Relaxed structures from a DFT study of Al(CH3)ClI adsorbed on Al-terminated θ-CuAl2(001)

They can include metastable forms and reference structures, such as a clean host or a free molecule. Learned potentials proposed many of the starting structures, and made any amorphous part.

A slab (Al65CClCu24H3I), relaxed in rev-vdW-DF2 with the first 48 atoms held:
95
Lattice="12.0884 0 0 0 12.0884 0 0 0 25" pbc="T T F"
Al 3.979 0.957 6
Al 10.023 0.957 6
Al 0.957 2.065 6
Al 7.001 2.065 6
Al 5.088 3.979 6
Al 11.132 3.979 6
Al 2.065 5.088 6
Al 8.11 5.088 6
Al 3.979 7.001 6
Al 10.023 7.001 6
Al 0.957 8.11 6
Al 7.001 8.11 6
Al 5.088 10.023 6
Al 11.132 10.023 6
Al 2.065 11.132 6
Al 8.11 11.132 6
Cu 0 0 7.218
Cu 6.044 0 7.218
Cu 3.022 3.022 7.218
Cu 9.066 3.022 7.218
Cu 0 6.044 7.218
Cu 6.044 6.044 7.218
Cu 3.022 9.066 7.218
Cu 9.066 9.066 7.218
Al 2.065 0.957 8.435
Al 8.11 0.957 8.435
Al 5.088 2.065 8.435
Al 11.132 2.065 8.435
Al 0.957 3.979 8.435
Al 7.001 3.979 8.435
Al 3.979 5.088 8.435
Al 10.023 5.088 8.435
Al 2.065 7.001 8.435
Al 8.11 7.001 8.435
Al 5.088 8.11 8.435
Al 11.132 8.11 8.435
Al 0.957 10.023 8.435
Al 7.001 10.023 8.435
Al 3.979 11.132 8.435
Al 10.023 11.132 8.435
Cu 0 0 9.653
Cu 6.044 0 9.653
Cu 3.022 3.022 9.653
Cu 9.066 3.022 9.653
Cu 0 6.044 9.653
Cu 6.044 6.044 9.653
Cu 3.022 9.066 9.653
Cu 9.066 9.066 9.653
Al 4.002 0.936 10.849
Al 10.003 0.945 10.796
Al 0.963 2.06 10.838
Al 6.972 2.077 10.793
Al 5.09 3.961 10.789
Al 11.146 3.967 10.817
Al 2.079 5.08 10.816
Al 8.107 5.107 10.829
Al 3.977 6.98 10.818
Al 10.005 7.006 10.823
Al 0.954 8.123 10.822
Al 6.976 8.143 10.777
Al 11.147 10.02 10.816
Al 2.105 11.138 10.784
Al 8.099 11.136 10.843
Al 5.077 10.042 10.859
Cu 0.021 0.006 12.121
Cu 3.034 2.965 12.148
Cu 9.052 3.057 12.12
Cu 6.035 6.041 12.122
Cu 12.083 6.053 12.13
Cu 3.038 9.028 12.107
Cu 9.056 9.11 12.143
Cu 6.043 12.081 12.14
Al 2.215 0.755 13.032
Al 6.856 3.861 13.031
Al 5.213 8.196 13.048
Al 8.124 0.984 13.093
Al 11.139 2.096 13.099
Al 0.923 3.942 13.104
Al 3.977 5.044 13.124
Al 9.947 5.182 13.081
Al 2.127 6.918 13.089
Al 8.084 7.047 13.122
Al 11.196 8.192 13.086
Al 1.004 10.027 13.123
Al 10.001 11.225 13.074
Al 5.032 1.96 13.341
Al 7.07 10.103 13.328
Al 4.108 10.902 13.369
Cl 7.282 10.508 15.683
Al 4.967 10.865 15.79
I 4.926 1.51 16.111
H 4.45 8.949 17.407
C 4.365 10.046 17.466
H 3.311 10.293 17.666
H 4.964 10.385 18.325

A slab (Al65CClCu24H3I), relaxed in rev-vdW-DF2 with the first 48 atoms held:
95
Lattice="12.0884 0 0 0 12.0884 0 0 0 25" pbc="T T F"
Al 3.979 0.957 6
Al 10.023 0.957 6
Al 0.957 2.065 6
Al 7.001 2.065 6
Al 5.088 3.979 6
Al 11.132 3.979 6
Al 2.065 5.088 6
Al 8.11 5.088 6
Al 3.979 7.001 6
Al 10.023 7.001 6
Al 0.957 8.11 6
Al 7.001 8.11 6
Al 5.088 10.023 6
Al 11.132 10.023 6
Al 2.065 11.132 6
Al 8.11 11.132 6
Cu 0 0 7.218
Cu 6.044 0 7.218
Cu 3.022 3.022 7.218
Cu 9.066 3.022 7.218
Cu 0 6.044 7.218
Cu 6.044 6.044 7.218
Cu 3.022 9.066 7.218
Cu 9.066 9.066 7.218
Al 2.065 0.957 8.435
Al 8.11 0.957 8.435
Al 5.088 2.065 8.435
Al 11.132 2.065 8.435
Al 0.957 3.979 8.435
Al 7.001 3.979 8.435
Al 3.979 5.088 8.435
Al 10.023 5.088 8.435
Al 2.065 7.001 8.435
Al 8.11 7.001 8.435
Al 5.088 8.11 8.435
Al 11.132 8.11 8.435
Al 0.957 10.023 8.435
Al 7.001 10.023 8.435
Al 3.979 11.132 8.435
Al 10.023 11.132 8.435
Cu 0 0 9.653
Cu 6.044 0 9.653
Cu 3.022 3.022 9.653
Cu 9.066 3.022 9.653
Cu 0 6.044 9.653
Cu 6.044 6.044 9.653
Cu 3.022 9.066 9.653
Cu 9.066 9.066 9.653
Al 3.983 0.966 10.822
Al 10.014 0.958 10.81
Al 0.94 2.081 10.812
Al 5.112 3.961 10.838
Al 11.13 3.964 10.825
Al 2.075 5.103 10.82
Al 8.119 5.101 10.802
Al 3.969 6.999 10.819
Al 10.012 6.993 10.806
Al 0.94 8.128 10.809
Al 6.983 8.14 10.804
Al 5.098 10.03 10.816
Al 11.135 10.025 10.823
Al 2.09 11.157 10.814
Al 8.129 11.164 10.81
Al 7 2.07 10.868
Cu 0.023 0.004 12.118
Cu 6.072 0.027 12.115
Cu 3.006 3.048 12.107
Cu 0.003 6.04 12.124
Cu 6.043 6.059 12.118
Cu 3.027 9.091 12.121
Cu 9.069 9.091 12.119
Cu 9.028 3.021 12.17
Al 2.115 0.949 13.103
Al 11.116 2.048 13.138
Al 5.116 2.144 13.065
Al 0.885 3.912 13.092
Al 9.999 5.141 13.089
Al 3.92 5.157 13.088
Al 2.077 7.013 13.111
Al 8.146 7.015 13.073
Al 11.152 8.13 13.104
Al 5.12 8.161 13.104
Al 0.918 9.983 13.089
Al 6.972 10.017 13.103
Al 3.983 11.184 13.114
Al 9.983 11.22 13.062
Al 8.101 0.944 13.273
Al 7.11 4.162 13.259
Al 5.649 2.693 15.564
Cl 7.047 4.532 15.641
I 7.513 0.847 16.084
H 3.629 3.71 16.761
C 4.304 2.868 16.978
H 3.694 1.955 17.052
H 4.777 3.05 17.956

A slab (Al65CClCu24H3I), relaxed in rev-vdW-DF2 with the first 48 atoms held:
95
Lattice="12.0884 0 0 0 12.0884 0 0 0 25" pbc="T T F"
Al 3.979 0.957 6
Al 10.023 0.957 6
Al 0.957 2.065 6
Al 7.001 2.065 6
Al 5.088 3.979 6
Al 11.132 3.979 6
Al 2.065 5.088 6
Al 8.11 5.088 6
Al 3.979 7.001 6
Al 10.023 7.001 6
Al 0.957 8.11 6
Al 7.001 8.11 6
Al 5.088 10.023 6
Al 11.132 10.023 6
Al 2.065 11.132 6
Al 8.11 11.132 6
Cu 0 0 7.218
Cu 6.044 0 7.218
Cu 3.022 3.022 7.218
Cu 9.066 3.022 7.218
Cu 0 6.044 7.218
Cu 6.044 6.044 7.218
Cu 3.022 9.066 7.218
Cu 9.066 9.066 7.218
Al 2.065 0.957 8.435
Al 8.11 0.957 8.435
Al 5.088 2.065 8.435
Al 11.132 2.065 8.435
Al 0.957 3.979 8.435
Al 7.001 3.979 8.435
Al 3.979 5.088 8.435
Al 10.023 5.088 8.435
Al 2.065 7.001 8.435
Al 8.11 7.001 8.435
Al 5.088 8.11 8.435
Al 11.132 8.11 8.435
Al 0.957 10.023 8.435
Al 7.001 10.023 8.435
Al 3.979 11.132 8.435
Al 10.023 11.132 8.435
Cu 0 0 9.653
Cu 6.044 0 9.653
Cu 3.022 3.022 9.653
Cu 9.066 3.022 9.653
Cu 0 6.044 9.653
Cu 6.044 6.044 9.653
Cu 3.022 9.066 9.653
Cu 9.066 9.066 9.653
Al 3.968 0.953 10.824
Al 10.03 0.963 10.835
Al 0.952 2.106 10.786
Al 7.009 2.081 10.817
Al 5.107 3.979 10.821
Al 2.048 5.08 10.847
Al 8.128 5.089 10.79
Al 3.944 6.975 10.782
Al 10.011 6.974 10.791
Al 0.952 8.099 10.845
Al 6.982 8.107 10.832
Al 5.085 10.006 10.82
Al 11.145 10.001 10.791
Al 2.071 11.147 10.815
Al 8.124 11.146 10.815
Al 11.154 4.004 10.861
Cu 12.087 0.013 12.116
Cu 3.062 3.034 12.111
Cu 0.005 6.043 12.139
Cu 6.046 6.038 12.126
Cu 9.033 9.05 12.118
Cu 2.982 9.058 12.138
Cu 6.04 12.086 12.129
Cu 9.128 3.037 12.155
Al 11.334 2.196 13.024
Al 3.891 5.213 13.048
Al 8.233 6.853 13.034
Al 8.158 0.915 13.099
Al 2.069 0.989 13.115
Al 5.178 2.129 13.089
Al 7.048 3.981 13.126
Al 5.049 8.097 13.12
Al 11.106 8.123 13.095
Al 0.866 9.997 13.074
Al 6.915 9.955 13.082
Al 10.004 11.128 13.102
Al 3.907 11.186 13.09
Al 1.988 7.069 13.323
Al 1.202 4.117 13.35
Al 10.132 5.037 13.354
Cl 10.536 4.862 15.712
Al 0.788 4.698 15.813
I 1.452 7.351 16.072
H 0.863 2.779 17.509
C 1.193 3.829 17.524
H 2.275 3.842 17.723
H 0.687 4.333 18.363

A slab (Al65CClCu24H3I), relaxed in rev-vdW-DF2 with the first 48 atoms held:
95
Lattice="12.0884 0 0 0 12.0884 0 0 0 25" pbc="T T F"
Al 3.979 0.957 6
Al 10.023 0.957 6
Al 0.957 2.065 6
Al 7.001 2.065 6
Al 5.088 3.979 6
Al 11.132 3.979 6
Al 2.065 5.088 6
Al 8.11 5.088 6
Al 3.979 7.001 6
Al 10.023 7.001 6
Al 0.957 8.11 6
Al 7.001 8.11 6
Al 5.088 10.023 6
Al 11.132 10.023 6
Al 2.065 11.132 6
Al 8.11 11.132 6
Cu 0 0 7.218
Cu 6.044 0 7.218
Cu 3.022 3.022 7.218
Cu 9.066 3.022 7.218
Cu 0 6.044 7.218
Cu 6.044 6.044 7.218
Cu 3.022 9.066 7.218
Cu 9.066 9.066 7.218
Al 2.065 0.957 8.435
Al 8.11 0.957 8.435
Al 5.088 2.065 8.435
Al 11.132 2.065 8.435
Al 0.957 3.979 8.435
Al 7.001 3.979 8.435
Al 3.979 5.088 8.435
Al 10.023 5.088 8.435
Al 2.065 7.001 8.435
Al 8.11 7.001 8.435
Al 5.088 8.11 8.435
Al 11.132 8.11 8.435
Al 0.957 10.023 8.435
Al 7.001 10.023 8.435
Al 3.979 11.132 8.435
Al 10.023 11.132 8.435
Cu 0 0 9.653
Cu 6.044 0 9.653
Cu 3.022 3.022 9.653
Cu 9.066 3.022 9.653
Cu 0 6.044 9.653
Cu 6.044 6.044 9.653
Cu 3.022 9.066 9.653
Cu 9.066 9.066 9.653
Al 3.95 0.924 10.779
Al 10.01 0.948 10.815
Al 0.941 2.082 10.802
Al 6.985 2.08 10.812
Al 5.088 3.974 10.81
Al 11.133 3.963 10.812
Al 2.101 5.122 10.777
Al 8.1 5.091 10.827
Al 9.989 6.978 10.777
Al 6.968 8.127 10.781
Al 5.077 9.999 10.821
Al 11.149 9.988 10.769
Al 8.122 11.14 10.808
Al 3.978 7.033 10.895
Al 0.976 8.088 10.885
Al 2.063 11.099 10.859
Cu 6.071 0.002 12.105
Cu 12.082 0.028 12.114
Cu 3.018 3.006 12.089
Cu 9.055 3.026 12.135
Cu 6.022 6.035 12.137
Cu 12.049 6.027 12.091
Cu 9.047 9.068 12.087
Cu 2.985 9.009 12.385
Al 6.94 9.963 13.036
Al 2.094 0.938 13.075
Al 8.175 0.901 13.087
Al 5.074 2.053 13.097
Al 11.174 2.13 13.092
Al 6.929 3.911 13.094
Al 0.955 3.969 13.085
Al 3.913 5.091 13.07
Al 9.948 5.145 13.084
Al 8.095 7.014 13.096
Al 11.035 8.043 13.123
Al 0.708 9.977 13.054
Al 10.019 11.123 13.097
Al 3.996 11.232 13.075
Al 1.954 6.807 13.256
Al 5.175 8.05 13.285
Al 2.806 9.103 14.912
Cl 4.712 7.909 15.607
I 1.114 7.161 15.954
H 1.778 11.161 16.121
C 2.673 10.536 16.266
H 3.554 11.195 16.253
H 2.61 10.06 17.258

A slab (Al65CClCu24H3I), relaxed in rev-vdW-DF2 with the first 48 atoms held:
95
Lattice="12.0884 0 0 0 12.0884 0 0 0 25" pbc="T T F"
Al 3.979 0.957 6
Al 10.023 0.957 6
Al 0.957 2.065 6
Al 7.001 2.065 6
Al 5.088 3.979 6
Al 11.132 3.979 6
Al 2.065 5.088 6
Al 8.11 5.088 6
Al 3.979 7.001 6
Al 10.023 7.001 6
Al 0.957 8.11 6
Al 7.001 8.11 6
Al 5.088 10.023 6
Al 11.132 10.023 6
Al 2.065 11.132 6
Al 8.11 11.132 6
Cu 0 0 7.218
Cu 6.044 0 7.218
Cu 3.022 3.022 7.218
Cu 9.066 3.022 7.218
Cu 0 6.044 7.218
Cu 6.044 6.044 7.218
Cu 3.022 9.066 7.218
Cu 9.066 9.066 7.218
Al 2.065 0.957 8.435
Al 8.11 0.957 8.435
Al 5.088 2.065 8.435
Al 11.132 2.065 8.435
Al 0.957 3.979 8.435
Al 7.001 3.979 8.435
Al 3.979 5.088 8.435
Al 10.023 5.088 8.435
Al 2.065 7.001 8.435
Al 8.11 7.001 8.435
Al 5.088 8.11 8.435
Al 11.132 8.11 8.435
Al 0.957 10.023 8.435
Al 7.001 10.023 8.435
Al 3.979 11.132 8.435
Al 10.023 11.132 8.435
Cu 0 0 9.653
Cu 6.044 0 9.653
Cu 3.022 3.022 9.653
Cu 9.066 3.022 9.653
Cu 0 6.044 9.653
Cu 6.044 6.044 9.653
Cu 3.022 9.066 9.653
Cu 9.066 9.066 9.653
Al 10.011 0.949 10.806
Al 3.966 0.955 10.816
Al 0.94 2.082 10.81
Al 6.985 2.095 10.801
Al 5.098 3.986 10.818
Al 11.135 3.98 10.825
Al 2.09 5.115 10.812
Al 8.128 5.119 10.807
Al 3.987 7.012 10.825
Al 10.012 7.001 10.807
Al 0.937 8.125 10.81
Al 5.113 10.001 10.842
Al 11.126 10.01 10.827
Al 2.074 11.148 10.824
Al 8.117 11.146 10.805
Al 6.998 8.109 10.882
Cu 6.041 0.018 12.108
Cu 3.028 3.048 12.122
Cu 9.072 3.046 12.117
Cu 0.019 6.046 12.117
Cu 6.075 6.066 12.122
Cu 3.002 9.098 12.111
Cu 0.001 12.083 12.125
Cu 9.024 9.066 12.17
Al 2.08 0.966 13.11
Al 8.137 0.974 13.082
Al 5.12 2.111 13.105
Al 11.149 2.082 13.107
Al 0.916 3.936 13.088
Al 6.977 3.966 13.1
Al 3.975 5.144 13.108
Al 9.969 5.185 13.06
Al 2.107 6.997 13.101
Al 11.107 8.088 13.137
Al 5.08 8.17 13.086
Al 0.874 9.953 13.091
Al 3.928 11.203 13.096
Al 9.989 11.191 13.091
Al 7.072 10.183 13.24
Al 8.093 7.001 13.293
Al 5.742 8.405 15.592
Cl 7.631 7.094 15.67
I 6.962 10.768 16.035
H 4.182 6.953 17.011
C 4.567 7.981 17.104
H 3.705 8.665 17.129
H 5.104 8.067 18.061

A slab (Al65CClCu24H3I), relaxed in rev-vdW-DF2 with the first 48 atoms held:
95
Lattice="12.0884 0 0 0 12.0884 0 0 0 25" pbc="T T F"
Al 3.979 0.957 6
Al 10.023 0.957 6
Al 0.957 2.065 6
Al 7.001 2.065 6
Al 5.088 3.979 6
Al 11.132 3.979 6
Al 2.065 5.088 6
Al 8.11 5.088 6
Al 3.979 7.001 6
Al 10.023 7.001 6
Al 0.957 8.11 6
Al 7.001 8.11 6
Al 5.088 10.023 6
Al 11.132 10.023 6
Al 2.065 11.132 6
Al 8.11 11.132 6
Cu 0 0 7.218
Cu 6.044 0 7.218
Cu 3.022 3.022 7.218
Cu 9.066 3.022 7.218
Cu 0 6.044 7.218
Cu 6.044 6.044 7.218
Cu 3.022 9.066 7.218
Cu 9.066 9.066 7.218
Al 2.065 0.957 8.435
Al 8.11 0.957 8.435
Al 5.088 2.065 8.435
Al 11.132 2.065 8.435
Al 0.957 3.979 8.435
Al 7.001 3.979 8.435
Al 3.979 5.088 8.435
Al 10.023 5.088 8.435
Al 2.065 7.001 8.435
Al 8.11 7.001 8.435
Al 5.088 8.11 8.435
Al 11.132 8.11 8.435
Al 0.957 10.023 8.435
Al 7.001 10.023 8.435
Al 3.979 11.132 8.435
Al 10.023 11.132 8.435
Cu 0 0 9.653
Cu 6.044 0 9.653
Cu 3.022 3.022 9.653
Cu 9.066 3.022 9.653
Cu 0 6.044 9.653
Cu 6.044 6.044 9.653
Cu 3.022 9.066 9.653
Cu 9.066 9.066 9.653
Al 3.959 0.959 10.829
Al 10.019 0.968 10.843
Al 0.923 2.091 10.777
Al 6.989 2.094 10.793
Al 5.106 3.977 10.789
Al 2.086 5.089 10.818
Al 8.13 5.064 10.849
Al 3.986 6.987 10.815
Al 10.017 6.961 10.783
Al 0.944 8.113 10.822
Al 7.006 8.103 10.838
Al 5.099 10.008 10.816
Al 11.135 10.007 10.816
Al 2.06 11.149 10.823
Al 8.121 11.152 10.796
Al 11.113 3.989 10.859
Cu 6.01 0.014 12.12
Cu 12.045 0.01 12.143
Cu 3.026 3.031 12.122
Cu 9.075 3.024 12.14
Cu 0.039 6.028 12.107
Cu 6.101 6.033 12.148
Cu 9.06 9.045 12.121
Cu 3.013 9.071 12.13
Al 5.206 2.21 13.031
Al 0.871 3.852 13.047
Al 8.313 6.85 13.032
Al 8.082 0.942 13.093
Al 2.02 0.982 13.122
Al 4.023 5.089 13.124
Al 2.149 6.939 13.089
Al 5.124 8.143 13.104
Al 11.127 8.063 13.122
Al 0.875 9.959 13.085
Al 6.97 10.016 13.099
Al 3.884 11.208 13.081
Al 9.929 11.154 13.074
Al 11.051 1.995 13.328
Al 7.107 4.035 13.341
Al 10.255 4.958 13.372
Cl 10.65 1.784 15.684
Al 10.292 4.097 15.794
I 7.556 4.143 16.108
H 0.11 4.581 17.433
C 11.104 4.69 17.478
H 10.877 5.75 17.669
H 10.739 4.102 18.333
